Relaxed structures from a DFT study of these cases:
- a Ga dangling bond (backed by three N) with added F near the interface of SiO2 on the polar faces of GaN
- a Ga dangling bond (backed by three N) near the interface of SiO2 on the polar faces of GaN

They can include metastable forms and reference structures, such as a clean host or a free molecule. Learned potentials proposed many of the starting structures, and made any amorphous part.

A periodic cell (FGa79H6N75O73Si33, net moment 1 μB), relaxed in r2SCAN:
267
Lattice="11.4786 0 0 -0.4415 11.4701 0 0.483 -0.349 25.1699" pbc="T T T"
N 2.295 8.856 0.434
N 8.454 7.231 0.484
N 4.587 11.123 0.602
N 9.37 4.193 0.667
N 6.237 4.892 0.715
N 3.213 5.741 0.713
N 0.107 6.487 0.711
N 5.403 8.019 0.684
N 1.878 0.468 0.836
N 0.991 3.478 0.845
N 10.702 9.572 0.821
N 7.714 10.368 0.832
N 10.319 1.186 0.874
N 7.184 1.933 0.865
N 4.068 2.729 0.926
Ga 8.005 5.456 1.236
Ga 10.244 7.744 1.248
Ga 4.066 9.356 1.216
Ga 3.707 0.89 1.345
Ga 1.871 7.068 1.262
Ga 7.189 8.561 1.321
Ga 1.021 10.098 1.314
Ga 6.751 0.129 1.387
Ga 8.971 2.434 1.395
Ga 2.743 4.008 1.435
Ga 11.101 4.747 1.36
Ga 4.992 6.206 1.369
Ga 0.556 1.711 1.494
Ga 5.845 3.187 1.473
Ga 9.446 10.897 1.488
N 8.065 5.566 3.179
N 1.891 7.054 3.249
N 10.256 7.788 3.241
N 4.084 9.323 3.22
N 6.742 0.126 3.344
N 3.658 0.879 3.327
N 9.002 2.387 3.317
N 11.142 4.733 3.317
N 4.973 6.265 3.309
N 7.177 8.557 3.277
N 1.014 10.073 3.279
N 0.588 1.68 3.418
N 5.771 3.168 3.36
N 2.74 3.989 3.369
N 9.414 10.837 3.414
Ga 0.115 6.525 3.907
Ga 8.503 7.275 3.915
Ga 5.407 8.051 3.924
Ga 2.344 8.82 3.929
Ga 10.74 9.539 3.949
Ga 1.905 0.373 3.97
Ga 10.295 1.159 4.017
Ga 7.179 1.931 4.016
Ga 4.05 2.673 3.986
Ga 0.983 3.482 4.004
Ga 9.359 4.24 3.973
Ga 6.312 4.979 3.977
Ga 3.211 5.777 3.952
Ga 7.625 10.327 3.975
Ga 4.54 11.085 3.961
F 7.631 3.742 4.76
N 1.891 0.383 5.927
N 4.08 2.692 5.948
N 1.022 3.462 5.939
N 3.209 5.776 5.904
N 0.138 6.54 5.885
N 8.502 7.268 5.892
N 5.411 8.068 5.904
N 2.343 8.837 5.896
N 10.742 9.557 5.906
N 7.634 10.302 5.934
N 4.53 11.084 5.93
N 10.286 1.161 5.969
N 7.153 1.825 6.004
N 9.491 4.275 5.993
N 6.223 5.073 5.996
Ga 8.931 2.468 6.537
Ga 1.898 7.056 6.514
Ga 10.261 7.787 6.538
Ga 6.741 0.085 6.604
Ga 3.651 0.898 6.562
Ga 0.591 1.679 6.573
Ga 5.867 3.223 6.556
Ga 2.768 3.998 6.564
Ga 11.208 4.752 6.581
Ga 8.05 5.491 6.586
Ga 4.941 6.313 6.614
Ga 7.183 8.53 6.573
Ga 4.098 9.32 6.582
Ga 1.007 10.085 6.583
Ga 9.405 10.821 6.551
N 1.933 7.047 8.447
N 3.644 0.897 8.518
N 0.609 1.666 8.534
N 8.925 2.447 8.476
N 5.848 3.221 8.515
N 2.729 4.008 8.51
N 11.172 4.717 8.524
N 10.263 7.792 8.498
N 7.198 8.545 8.546
N 9.434 10.805 8.504
N 6.761 0.112 8.563
N 8.036 5.502 8.566
N 4.976 6.283 8.578
N 4.125 9.313 8.561
N 1.017 10.087 8.564
Ga 10.27 1.168 9.026
Ga 0.166 6.527 9.024
Ga 7.168 1.935 9.135
Ga 4.058 2.722 9.076
Ga 9.384 4.214 9.132
Ga 1.909 0.393 9.239
Ga 0.993 3.45 9.213
Ga 6.266 4.979 9.242
Ga 3.208 5.768 9.204
Ga 8.514 7.272 9.208
Ga 5.462 8.031 9.233
Ga 2.338 8.794 9.16
Ga 10.747 9.538 9.216
Ga 7.678 10.325 9.187
Ga 4.541 11.124 9.151
N 10.237 1.178 10.904
N 0.234 6.527 10.888
N 3.989 2.754 10.961
N 7.129 1.949 11.09
N 9.363 4.201 11.076
N 3.226 5.759 11.127
N 2.378 8.794 11.11
N 7.746 10.358 11.135
N 4.533 11.146 11.133
N 0.908 3.423 11.236
N 8.513 7.264 11.189
N 1.931 0.403 11.298
N 6.218 4.95 11.261
N 5.488 8.051 11.253
N 10.793 9.483 11.259
Ga 4.13 9.338 11.514
Ga 11.11 4.84 11.614
Ga 6.803 0.155 11.713
Ga 0.435 1.567 11.725
Ga 8.924 2.412 11.675
Ga 5.725 3.114 11.734
Ga 10.35 7.594 11.689
Ga 9.541 10.904 11.693
Ga 3.749 1.045 11.761
Ga 2.724 3.991 11.817
Ga 8.02 5.442 11.776
Ga 1.897 7 11.81
Ga 7.277 8.611 11.909
Ga 1.096 10.033 11.928
Ga 4.921 6.262 11.974
O 10.635 6.039 13.067
O 10.969 0.327 13.199
O 4.887 2.038 13.218
H 2.749 3.928 13.34
H 1.689 6.923 13.319
O 8.944 1.987 13.44
O 6.655 -0.169 13.455
O 8.184 5.3 13.567
O 7.415 8.931 13.702
O 1.468 9.768 13.674
O 4.813 6.368 13.798
Si 9.83 0.928 14.266
Si 9.605 5.577 14.251
Si 7.083 10.353 14.418
Si 4.967 2.424 14.82
O 8.508 11.117 14.759
O 6.064 3.638 14.874
O 3.177 8.082 14.902
Si 2.395 9.498 14.949
O 10.141 4.247 14.972
O 3.556 10.647 14.955
Si 3.941 6.673 15.125
O 3.517 2.911 15.343
O 2.823 5.488 15.325
O 9.627 6.831 15.275
O 10.588 1.68 15.479
O 0.986 3.504 15.684
O 6.108 10.237 15.723
O 5.444 1.2 15.751
Si 10.898 3.207 15.944
Si 2.498 4.024 15.935
O 7.373 5.848 16.03
Si 4.744 11.08 15.981
Si 6.783 4.319 16.163
O 1.549 9.567 16.311
Si 8.523 6.952 16.437
O 4.791 6.792 16.54
O 7.911 3.301 16.703
O 8.192 8.53 16.652
O 10.507 9.878 16.846
O 5.626 4.446 17.299
O 10.357 3.355 17.481
O 2.629 4.112 17.52
Si 0.497 9.593 17.509
Si 9.027 9.66 17.482
O 4.227 10.8 17.485
O 8.115 10.983 17.673
Si 5.274 5.938 17.856
O 9.121 6.476 17.863
Si 8.823 3.208 18.05
O 0.519 8.165 18.295
O 0.911 10.794 18.534
O 6.606 6.436 18.683
O 8.572 1.825 18.827
Si 2.75 4.87 18.923
O 4.067 5.824 18.918
Si 4.873 -0.175 19.015
Si 8.008 0.321 18.986
O 9.382 9.205 19.003
O 6.417 0.278 19.131
O 8.358 4.37 19.092
Si 8.14 5.979 19.059
O 1.46 5.806 19.199
O 3.986 1.162 19.264
Si 0.991 7.304 19.59
O 2.908 3.663 19.963
O 4.024 10.053 20.001
Si 1.193 -0.132 20.06
O 2.266 8.056 20.235
O 1.64 1.41 20.271
Si 3.123 2.101 20.279
O 8.144 11.08 20.331
Si 9.432 10.112 20.355
O 8.6 6.634 20.452
O 10.692 11.114 20.48
O 11.234 7.137 20.645
Si 2.869 9.384 20.939
O 1.682 10.477 21.058
Si 9.774 7.372 21.292
O 9.488 8.959 21.469
O 3.957 2.181 21.656
O 5.366 0.028 22.308
O 3.244 8.936 22.462
Si 4.838 1.461 22.783
O 9.661 6.765 22.815
O 5.716 8.96 23.406
O 6.044 2.234 23.549
O 4.911 4.469 23.487
O 11.055 4.595 23.506
O 1.126 7.638 23.496
O 9.789 2.226 23.588
O 8.356 4.399 23.592
O 2.321 5.033 23.558
O 6.972 6.57 23.642
O 1.131 1.187 23.702
O 7.783 -0.236 23.79
O 4.269 6.908 23.796
Si 2.288 8.696 23.772
O 8.302 8.654 23.8
Ga 5.598 10.701 23.774
O 9.91 10.652 23.803
O 3.706 0.998 23.923
Ga 6.598 4.003 23.942
Ga 0.756 5.892 23.918
Si 8.524 7.073 23.924
O 1.625 10.188 23.869
Si 9.787 3.768 24.014
Ga 10.866 0.891 24.072
Si 3.771 5.378 24.084
Si 5.729 7.558 24.082
Si 2.31 0.268 24.242
Si 8.441 10.181 24.23
H 7.637 1.534 25.009
H 1.486 3.077 24.991
H 11.132 9.345 24.974
H 4.588 2.398 25.08

A periodic cell (FGa79H6N75O73Si33, net moment 1 μB), relaxed in r2SCAN:
267
Lattice="11.4786 0 0 -0.4415 11.4701 0 0.483 -0.349 25.1699" pbc="T T T"
N 2.293 8.844 0.423
N 8.46 7.224 0.454
N 9.409 4.141 0.617
N 3.174 5.718 0.629
N 5.406 8.034 0.619
N 4.59 11.107 0.593
N 6.241 4.879 0.716
N 0.099 6.467 0.682
N 1.885 0.453 0.846
N 1.006 3.454 0.834
N 10.705 9.557 0.824
N 7.718 10.345 0.832
N 10.311 1.178 0.892
N 7.201 1.908 0.879
N 4.095 2.711 0.95
Ga 8.064 5.425 1.113
Ga 4.938 6.232 1.23
Ga 1.859 7.055 1.238
Ga 10.246 7.729 1.25
Ga 4.065 9.341 1.212
Ga 11.12 4.727 1.341
Ga 7.188 8.537 1.315
Ga 1.022 10.082 1.321
Ga 6.753 0.096 1.384
Ga 3.712 0.869 1.352
Ga 8.98 2.425 1.42
Ga 2.754 3.996 1.413
Ga 0.558 1.694 1.499
Ga 5.87 3.152 1.461
Ga 9.449 10.88 1.492
N 8.161 5.476 3.062
N 4.885 6.278 3.138
N 1.877 7.043 3.228
N 10.239 7.77 3.24
N 4.089 9.308 3.216
N 6.745 0.119 3.344
N 3.68 0.891 3.331
N 11.153 4.713 3.303
N 7.178 8.521 3.267
N 1.016 10.066 3.281
N 0.576 1.669 3.419
N 8.949 2.427 3.375
N 5.871 3.204 3.419
N 2.759 3.969 3.351
N 9.409 10.837 3.416
Ga 6.33 5.05 3.496
Ga 9.374 4.235 3.929
Ga 3.2 5.767 3.916
Ga 0.107 6.519 3.898
Ga 8.484 7.22 3.945
Ga 5.406 8.002 3.934
Ga 2.345 8.808 3.926
Ga 10.734 9.529 3.949
Ga 1.908 0.371 3.966
Ga 10.282 1.159 4.027
Ga 7.193 1.898 4.007
Ga 4.077 2.685 3.998
Ga 0.995 3.467 3.992
Ga 7.626 10.296 3.968
Ga 4.538 11.066 3.964
F 6.65 6.26 4.862
N 1.883 0.376 5.921
N 7.172 1.881 5.945
N 4.057 2.672 5.95
N 0.996 3.461 5.928
N 9.349 4.251 5.895
N 3.248 5.759 5.878
N 0.137 6.516 5.877
N 8.568 7.287 5.946
N 5.385 8.076 5.94
N 2.341 8.825 5.895
N 10.75 9.563 5.904
N 7.633 10.302 5.928
N 4.535 11.093 5.932
N 10.275 1.163 5.974
Ga 8.929 2.456 6.544
Ga 11.14 4.73 6.527
N 6.271 4.898 6.5
Ga 1.913 7.03 6.505
Ga 6.755 0.094 6.579
Ga 3.631 0.877 6.566
Ga 0.586 1.67 6.57
Ga 5.821 3.076 6.623
Ga 2.752 3.997 6.561
Ga 10.3 7.801 6.563
Ga 7.189 8.524 6.582
Ga 4.093 9.324 6.599
Ga 1.011 10.077 6.581
Ga 9.409 10.812 6.553
Ga 8.094 5.528 6.672
Ga 4.952 6.304 6.659
N 1.931 7.036 8.44
N 6.764 0.123 8.541
N 3.636 0.895 8.52
N 0.603 1.661 8.529
N 8.918 2.45 8.476
N 2.72 4.008 8.507
N 11.139 4.707 8.477
N 10.276 7.798 8.52
N 9.432 10.803 8.506
N 5.832 3.179 8.577
N 8.065 5.512 8.64
N 4.964 6.29 8.625
N 7.197 8.544 8.559
N 4.12 9.32 8.576
N 1.017 10.085 8.562
Ga 10.265 1.165 9.028
Ga 0.162 6.512 9.016
Ga 4.026 2.716 9.104
Ga 1.903 0.388 9.24
Ga 7.177 1.921 9.172
Ga 0.974 3.453 9.192
Ga 9.385 4.206 9.169
Ga 3.199 5.767 9.225
Ga 8.525 7.291 9.241
Ga 2.332 8.786 9.16
Ga 10.751 9.541 9.226
Ga 7.675 10.326 9.188
Ga 4.541 11.13 9.151
Ga 6.265 4.978 9.255
Ga 5.459 8.039 9.251
N 10.23 1.174 10.908
N 0.227 6.51 10.882
N 3.976 2.753 10.984
N 7.132 1.942 11.115
N 9.364 4.189 11.104
N 3.214 5.753 11.148
N 2.371 8.789 11.109
N 7.74 10.357 11.139
N 4.534 11.148 11.137
N 0.899 3.42 11.217
N 8.514 7.268 11.218
N 1.927 0.399 11.297
N 6.216 4.946 11.278
N 5.485 8.053 11.271
N 10.793 9.481 11.268
Ga 4.122 9.337 11.514
Ga 11.111 4.832 11.627
Ga 6.801 0.147 11.731
Ga 0.433 1.565 11.717
Ga 8.926 2.404 11.7
Ga 5.72 3.111 11.746
Ga 10.356 7.587 11.694
Ga 9.538 10.899 11.699
Ga 3.744 1.039 11.77
Ga 2.706 3.987 11.83
Ga 8.019 5.439 11.79
Ga 1.887 6.996 11.818
Ga 7.274 8.612 11.925
Ga 1.095 10.029 11.93
Ga 4.915 6.258 11.981
O 10.645 6.03 13.076
O 10.966 0.323 13.204
O 4.891 2.035 13.229
H 1.658 6.956 13.325
H 2.691 3.907 13.353
O 6.661 -0.167 13.474
O 8.947 1.985 13.464
O 8.192 5.292 13.581
O 7.418 8.932 13.718
O 1.486 9.785 13.674
O 4.811 6.362 13.808
Si 9.837 0.922 14.28
Si 9.615 5.571 14.26
Si 7.088 10.353 14.435
Si 4.974 2.425 14.829
O 8.515 11.114 14.779
O 6.072 3.639 14.88
O 3.18 8.085 14.909
O 10.15 4.245 14.987
Si 2.405 9.505 14.951
O 3.568 10.651 14.963
Si 3.941 6.674 15.133
O 3.525 2.915 15.35
O 2.823 5.491 15.34
O 9.635 6.831 15.279
O 10.601 1.674 15.491
O 0.994 3.502 15.703
O 6.115 10.24 15.742
O 5.451 1.205 15.765
Si 2.506 4.024 15.946
Si 10.906 3.202 15.957
O 7.377 5.854 16.037
Si 4.751 11.085 15.992
Si 6.789 4.323 16.167
O 1.554 9.578 16.31
Si 8.529 6.955 16.439
O 4.793 6.796 16.547
O 7.918 3.307 16.711
O 8.2 8.534 16.654
O 10.512 9.888 16.848
O 5.633 4.45 17.304
O 10.362 3.349 17.494
O 2.647 4.103 17.531
Si 0.503 9.602 17.507
Si 9.033 9.666 17.483
O 4.227 10.807 17.496
O 8.12 10.989 17.681
Si 5.28 5.942 17.86
O 9.128 6.479 17.866
Si 8.827 3.211 18.059
O 0.526 8.173 18.292
O 0.918 10.802 18.534
O 6.612 6.442 18.687
O 8.571 1.829 18.839
Si 2.761 4.872 18.928
O 4.077 5.827 18.926
Si 4.876 -0.169 19.024
Si 8.011 0.324 18.994
O 9.388 9.209 19.004
O 6.421 0.28 19.142
O 8.364 4.374 19.099
Si 8.145 5.983 19.059
O 1.47 5.81 19.19
O 3.993 1.171 19.278
Si 1 7.307 19.581
O 2.915 3.672 19.979
O 4.025 10.059 20.009
Si 1.195 -0.124 20.059
O 2.271 8.06 20.233
O 1.643 1.417 20.274
Si 3.125 2.108 20.288
O 8.146 11.079 20.338
Si 9.439 10.117 20.354
O 8.604 6.643 20.451
O 10.693 11.126 20.476
O 11.243 7.135 20.636
Si 2.867 9.389 20.94
O 1.679 10.481 21.059
Si 9.786 7.377 21.281
O 9.508 8.964 21.468
O 3.95 2.183 21.673
O 5.361 0.029 22.308
O 3.233 8.941 22.466
Si 4.829 1.454 22.793
O 9.674 6.765 22.804
O 5.73 8.96 23.323
O 4.919 4.463 23.449
O 9.8 2.191 23.526
O 11.055 4.578 23.458
O 2.313 5.051 23.451
O 1.109 7.641 23.494
O 6.037 2.218 23.572
O 8.362 4.369 23.6
O 6.984 6.561 23.608
O 1.131 1.189 23.727
O 4.283 6.9 23.747
O 7.784 -0.238 23.805
Si 2.272 8.697 23.77
O 8.293 8.656 23.78
O 9.916 10.638 23.816
Ga 5.602 10.686 23.759
O 3.706 0.995 23.94
Ga 6.597 3.984 23.919
Ga 0.747 5.883 23.881
Si 8.53 7.081 23.899
O 1.611 10.189 23.871
Si 9.808 3.725 23.969
Si 3.756 5.373 24.006
Si 5.738 7.566 24.018
Ga 10.866 0.877 24.084
Si 8.444 10.175 24.234
Si 2.309 0.262 24.255
H 7.66 1.509 25.022
H 1.494 3.036 24.981
H 11.135 9.33 24.978
H 4.644 2.373 25.103

A periodic cell (FGa79H6N75O73Si33, charge +1), relaxed in r2SCAN:
267
Lattice="11.4786 0 0 -0.4415 11.4701 0 0.483 -0.349 25.1699" pbc="T T T"
N 8.463 7.23 0.446
N 2.289 8.847 0.419
N 9.415 4.143 0.634
N 3.17 5.731 0.647
N 5.407 8.044 0.61
N 4.589 11.11 0.581
N 0.097 6.469 0.685
N 1.878 0.453 0.833
N 7.225 1.883 0.835
N 1.004 3.461 0.838
N 6.239 4.882 0.8
N 10.703 9.559 0.821
N 7.722 10.338 0.827
N 10.312 1.18 0.888
N 4.053 2.703 0.911
Ga 8.087 5.442 1.095
Ga 4.918 6.269 1.228
Ga 1.85 7.066 1.24
Ga 10.25 7.735 1.24
Ga 4.059 9.35 1.195
Ga 3.698 0.858 1.339
Ga 11.124 4.731 1.35
Ga 7.191 8.537 1.304
Ga 1.019 10.085 1.311
Ga 6.756 0.083 1.37
Ga 8.983 2.423 1.42
Ga 5.845 3.067 1.367
Ga 2.747 4.005 1.419
Ga 0.559 1.696 1.491
Ga 9.449 10.884 1.486
N 8.137 5.508 3.078
Ga 6.307 4.965 3.205
N 4.926 6.288 3.165
N 1.888 7.04 3.233
N 10.243 7.772 3.237
N 4.089 9.307 3.207
N 6.75 0.108 3.332
N 3.672 0.883 3.32
N 5.852 3.133 3.325
N 11.142 4.717 3.312
N 7.179 8.512 3.268
N 1.016 10.066 3.275
N 0.576 1.674 3.414
N 8.945 2.44 3.375
N 2.765 3.979 3.355
N 9.408 10.841 3.412
Ga 9.359 4.248 3.94
Ga 3.218 5.771 3.928
Ga 0.113 6.519 3.898
Ga 8.5 7.233 3.921
Ga 5.403 8.022 3.91
Ga 2.342 8.809 3.921
Ga 10.736 9.536 3.943
Ga 4.539 11.069 3.95
Ga 1.904 0.37 3.962
Ga 10.281 1.167 4.022
Ga 7.187 1.892 3.984
Ga 4.077 2.676 3.975
Ga 0.995 3.47 3.991
Ga 7.629 10.297 3.967
F 6.548 5.466 5.045
N 1.888 0.376 5.917
N 7.17 1.906 5.929
N 4.075 2.686 5.934
N 1 3.458 5.926
N 9.349 4.253 5.911
N 3.24 5.76 5.89
N 0.121 6.516 5.876
N 8.506 7.249 5.913
N 5.415 8.02 5.904
N 2.348 8.821 5.89
N 10.744 9.556 5.899
N 7.63 10.3 5.926
N 4.544 11.084 5.918
N 10.275 1.164 5.97
Ga 8.934 2.453 6.549
Ga 11.153 4.723 6.535
N 6.294 4.997 6.471
Ga 1.893 7.035 6.51
Ga 10.274 7.797 6.546
Ga 6.757 0.106 6.573
Ga 3.64 0.878 6.559
Ga 0.589 1.667 6.572
Ga 5.827 3.096 6.62
Ga 2.751 3.991 6.566
Ga 7.185 8.525 6.589
Ga 4.108 9.313 6.578
Ga 1.013 10.075 6.58
Ga 9.41 10.814 6.553
Ga 4.875 6.351 6.735
Ga 8.19 5.537 6.774
N 1.929 7.038 8.441
N 6.766 0.138 8.531
N 3.646 0.905 8.511
N 0.606 1.664 8.527
N 8.92 2.456 8.477
N 2.722 4.011 8.509
N 11.142 4.708 8.481
N 10.264 7.798 8.502
N 9.434 10.806 8.502
N 5.844 3.225 8.551
N 7.197 8.546 8.559
N 4.131 9.317 8.553
N 1.021 10.088 8.558
N 8.072 5.516 8.69
N 4.962 6.294 8.658
Ga 10.269 1.166 9.032
Ga 0.156 6.518 9.02
Ga 4.038 2.725 9.103
Ga 4.545 11.132 9.146
Ga 1.909 0.394 9.241
Ga 7.176 1.938 9.172
Ga 0.977 3.452 9.203
Ga 9.4 4.198 9.201
Ga 3.184 5.766 9.249
Ga 2.34 8.792 9.158
Ga 10.753 9.543 9.225
Ga 7.676 10.338 9.188
Ga 6.267 4.99 9.311
Ga 8.528 7.309 9.273
Ga 5.462 8.054 9.276
N 10.232 1.179 10.908
N 0.225 6.517 10.883
N 3.988 2.761 10.98
N 7.131 1.953 11.111
N 9.37 4.193 11.125
N 2.378 8.796 11.104
N 7.743 10.362 11.135
N 4.537 11.153 11.128
N 0.903 3.424 11.223
N 3.212 5.757 11.163
N 8.517 7.277 11.234
N 1.932 0.407 11.291
N 6.219 4.953 11.302
N 5.485 8.062 11.282
N 10.796 9.485 11.264
Ga 4.122 9.349 11.533
Ga 11.119 4.84 11.643
Ga 6.804 0.155 11.731
Ga 0.433 1.566 11.729
Ga 8.928 2.405 11.71
Ga 10.362 7.593 11.716
Ga 9.541 10.905 11.702
Ga 3.75 1.047 11.771
Ga 5.723 3.113 11.77
Ga 2.711 3.986 11.839
Ga 8.027 5.447 11.812
Ga 1.885 7.007 11.825
Ga 7.276 8.623 11.938
Ga 1.1 10.037 11.928
Ga 4.911 6.268 12.003
O 10.645 6.048 13.082
O 10.971 0.333 13.201
O 4.895 2.038 13.229
H 1.647 6.973 13.329
H 2.702 3.892 13.36
O 6.659 -0.177 13.468
O 8.939 1.98 13.466
O 8.199 5.3 13.597
O 7.426 8.933 13.725
O 1.496 9.794 13.667
O 4.813 6.375 13.82
Si 9.839 0.926 14.286
Si 9.623 5.58 14.275
Si 7.091 10.354 14.441
Si 4.979 2.432 14.835
O 8.52 11.114 14.775
O 6.076 3.647 14.876
O 3.17 8.089 14.912
O 10.166 4.247 14.979
Si 2.406 9.515 14.954
O 3.576 10.655 14.958
Si 3.935 6.682 15.145
O 3.529 2.919 15.348
O 2.822 5.493 15.338
O 9.644 6.837 15.293
O 10.602 1.679 15.492
O 1 3.499 15.707
O 6.118 10.245 15.745
O 5.46 1.209 15.762
Si 10.913 3.205 15.961
Si 2.51 4.026 15.95
O 7.377 5.865 16.039
Si 4.754 11.09 15.994
Si 6.791 4.334 16.168
O 1.552 9.602 16.307
Si 8.53 6.964 16.447
O 4.786 6.806 16.557
O 7.92 3.318 16.71
O 8.201 8.543 16.658
O 10.511 9.899 16.849
O 5.631 4.458 17.3
O 10.363 3.357 17.494
O 2.655 4.107 17.534
Si 0.502 9.617 17.507
Si 9.034 9.674 17.487
O 4.225 10.816 17.495
O 8.118 10.994 17.683
Si 5.278 5.947 17.866
O 9.127 6.487 17.873
Si 8.828 3.217 18.059
O 0.532 8.185 18.288
O 0.913 10.812 18.54
O 6.61 6.445 18.692
O 8.571 1.835 18.839
Si 2.76 4.879 18.93
O 4.077 5.829 18.935
Si 4.876 -0.162 19.023
Si 8.01 0.331 18.995
O 9.393 9.217 19.008
O 6.419 0.288 19.145
O 8.364 4.378 19.103
Si 8.142 5.986 19.062
O 1.468 5.817 19.185
O 3.99 1.177 19.281
Si 1 7.314 19.575
O 2.905 3.68 19.985
O 4.024 10.064 20.008
Si 1.193 -0.117 20.066
O 2.27 8.062 20.238
O 1.642 1.423 20.289
Si 3.122 2.117 20.286
O 8.146 11.087 20.342
Si 9.438 10.125 20.357
O 8.599 6.646 20.457
O 10.694 11.132 20.492
O 11.243 7.143 20.632
Si 2.866 9.395 20.934
O 1.68 10.487 21.064
Si 9.785 7.384 21.273
O 9.502 8.968 21.473
O 3.958 2.2 21.671
O 5.381 0.036 22.283
O 3.231 8.951 22.468
Si 4.834 1.452 22.774
O 9.678 6.763 22.799
O 5.729 8.956 23.307
O 9.782 2.19 23.545
O 4.917 4.453 23.498
O 11.052 4.574 23.468
O 2.31 5.04 23.474
O 1.106 7.635 23.493
O 6.043 2.213 23.569
O 6.982 6.552 23.611
O 1.129 1.199 23.724
O 8.357 4.381 23.657
O 4.283 6.896 23.746
Ga 5.606 10.683 23.733
O 7.788 -0.245 23.798
Si 2.262 8.7 23.758
O 8.283 8.651 23.776
O 9.92 10.633 23.818
O 3.709 0.969 23.914
Ga 6.597 3.972 23.909
Ga 0.743 5.882 23.877
Si 8.53 7.077 23.886
O 1.587 10.184 23.869
Si 9.811 3.722 23.986
Si 3.75 5.377 24.022
Si 5.739 7.566 24.004
Ga 10.865 0.875 24.075
Si 2.303 0.259 24.238
Si 8.447 10.168 24.224
H 7.72 1.454 24.98
H 1.493 3.05 24.984
H 11.133 9.334 24.974
H 4.542 2.359 25.064
